Relaxed structures from a DFT study of gaseous LaI2; name: lanthanum diiodide

They can include metastable forms and fragments. An ion may have rearranged or come apart. Learned potentials proposed many of the starting structures.

The neutral form of LaI2 (2 I and 1 La atoms, doublet), relaxed in ωB97X-D3(BJ):
3
pbc="F F F"
La -0.084 0.962 0.236
I 2.316 -0.501 0.773
I -2.232 -0.461 -1.009

The cation of LaI2 (2 I and 1 La atoms, charge +1, singlet), relaxed in ωB97X-D3(BJ):
3
pbc="F F F"
La -0.187 0.09 -1.092
I 1.042 1.972 0.549
I -0.855 -2.061 0.544

The anion of LaI2 (2 I and 1 La atoms, charge -1, singlet), relaxed in ωB97X-D3(BJ):
3
pbc="F F F"
La -0.017 0.377 0.099
I 2.691 -0.348 1.007
I -2.674 -0.029 -1.106
